Relaxed structures: Sc4HfN4

Films of Sc4HfN4 with (10-11) faces were cut to different thicknesses. Each has the bulk's composition, and bare surfaces. Indices refer to the conventional cell of the ordered crystal (R-3m). The in-plane lattice was held at the bulk's, and all atoms relaxed.

The (10-11) surface of Sc4HfN4 (R-3m), 5.5 Å film, relaxed in PBEsol:
18
Lattice="13.1486 0 0 -0.3843 3.1558 0 0 0 17.9399" pbc="T T F"
Sc 10.087 2.83 6.661
N 1.124 0.137 7.04
Sc 4.821 0.587 7.132
N 9.013 1.098 7.267
Hf -0.176 1.58 7.573
Sc 7.484 2.513 7.936
N 3.71 2.053 8.041
N 11.22 2.968 8.41
Sc 2.336 0.284 8.667
Sc 10.044 1.223 9.273
N 0.775 1.696 9.53
N 8.285 2.61 9.899
Sc 4.512 2.151 10.004
Hf 12.171 3.084 10.367
N 3.367 0.41 10.673
Sc 7.559 0.921 10.808
N 11.256 1.371 10.9
Sc 1.909 1.834 11.279

The (10-11) surface of Sc4HfN4 (R-3m), 8.2 Å film, relaxed in PBEsol:
27
Lattice="13.1486 0 0 -0.3843 3.1558 0 0 0 20.6863" pbc="T T F"
Sc 10.098 2.831 6.666
N 1.126 0.137 7.016
Sc 4.772 0.581 7.047
N 9 1.096 7.341
Hf -0.191 1.578 7.531
N 3.665 2.048 7.948
Sc 7.519 2.517 8.014
N 11.23 2.969 8.421
Sc 2.301 0.28 8.668
Sc 10.107 1.231 9.261
N 0.757 1.693 9.51
Sc 4.514 2.151 9.861
N 8.455 2.631 10.011
Hf 12.38 3.109 10.343
N 3.54 0.431 10.676
Sc 7.482 0.911 10.826
N 11.239 1.369 11.176
Sc 1.888 1.831 11.426
Sc 9.694 2.782 12.018
N 0.766 0.093 12.266
Sc 4.477 0.545 12.672
N 8.331 1.015 12.738
Hf 12.187 1.484 13.155
N 2.996 1.966 13.345
Sc 7.224 2.481 13.639
N 10.87 2.925 13.671
Sc 1.898 0.231 14.02

The (10-11) surface of Sc4HfN4 (R-3m), 8.2 Å film, relaxed in r2SCAN:
27
Lattice="13.254 0.0021 0 -0.3869 3.177 0 0 0 20.6863" pbc="T T F"
Sc 10.196 2.854 6.635
N 1.112 0.135 7.005
Sc 4.825 0.588 7.029
N 9.081 1.106 7.329
Hf 13.053 1.59 7.487
N 3.689 2.061 7.942
Sc 7.575 2.535 7.971
N 11.321 2.991 8.431
Sc 2.318 0.282 8.636
Sc 10.185 1.24 9.252
N 0.753 1.704 9.511
Sc 4.546 2.166 9.862
N 8.533 2.651 10.007
Hf 12.48 3.132 10.343
N 3.559 0.433 10.68
Sc 7.546 0.919 10.824
N 11.339 1.381 11.175
Sc 1.907 1.844 11.434
Sc 9.775 2.802 12.05
N 0.772 0.094 12.255
Sc 4.517 0.55 12.715
N 8.403 1.023 12.744
Hf 12.294 1.497 13.199
N 3.011 1.979 13.357
Sc 7.267 2.497 13.658
N 10.98 2.949 13.682
Sc 1.896 0.231 14.051

The (10-11) surface of Sc4HfN4 (R-3m), 11.0 Å film, relaxed in PBEsol:
36
Lattice="13.1486 0 0 -0.3843 3.1558 0 0 0 23.4327" pbc="T T F"
Sc 10.077 2.829 6.668
N 1.125 0.137 7.018
Sc 4.807 0.585 7.048
N 9.003 1.096 7.345
Hf 12.952 1.577 7.515
N 3.672 2.049 7.946
Sc 7.516 2.517 8.044
N 11.243 2.97 8.424
Sc 2.314 0.282 8.654
Sc 10.103 1.23 9.257
N 0.76 1.694 9.512
Sc 4.521 2.152 9.845
N 8.498 2.636 10.041
Hf 12.372 3.108 10.32
N 3.521 0.429 10.664
Sc 7.515 0.915 10.841
N 11.251 1.37 11.171
Sc 1.905 1.833 11.459
Sc 9.706 2.783 11.974
N 0.745 0.091 12.262
Sc 4.48 0.546 12.591
N 8.475 1.032 12.768
Hf 12.388 1.509 13.113
N 3.114 1.98 13.392
Sc 7.09 2.465 13.588
N 10.851 2.923 13.921
Sc 1.893 0.231 14.176
Sc 9.682 1.179 14.779
N 0.369 1.646 15.009
Sc 4.095 2.1 15.389
N 7.939 2.568 15.487
Hf 11.808 3.039 15.918
N 2.992 0.364 16.088
Sc 7.188 0.875 16.385
N 10.871 1.324 16.415
Sc 1.534 1.788 16.764

The (10-11) surface of Sc4HfN4 (R-3m), 11.0 Å film, relaxed in r2SCAN:
36
Lattice="13.254 0.0021 0 -0.3869 3.177 0 0 0 23.4327" pbc="T T F"
Sc 10.174 2.851 6.626
N 1.108 0.135 6.993
Sc 4.856 0.591 7.021
N 9.079 1.106 7.322
Hf 13.044 1.589 7.462
N 3.687 2.061 7.93
Sc 7.572 2.534 7.987
N 11.334 2.992 8.423
Sc 2.323 0.283 8.612
Sc 10.182 1.24 9.234
N 0.756 1.704 9.506
Sc 4.552 2.166 9.83
N 8.572 2.656 10.033
Hf 12.468 3.13 10.302
N 3.539 0.431 10.662
Sc 7.577 0.923 10.831
N 11.35 1.382 11.167
Sc 1.92 1.846 11.455
Sc 9.785 2.804 11.978
N 0.742 0.09 12.265
Sc 4.515 0.55 12.602
N 8.553 1.042 12.771
Hf 12.491 1.521 13.131
N 3.134 1.994 13.4
Sc 7.153 2.483 13.603
N 10.949 2.946 13.927
Sc 1.91 0.233 14.199
Sc 9.769 1.19 14.821
N 0.371 1.657 15.01
Sc 4.134 2.115 15.446
N 8.018 2.589 15.503
Hf 11.915 3.063 15.971
N 3.013 0.367 16.11
Sc 7.236 0.881 16.412
N 10.984 1.338 16.44
Sc 1.531 1.799 16.807
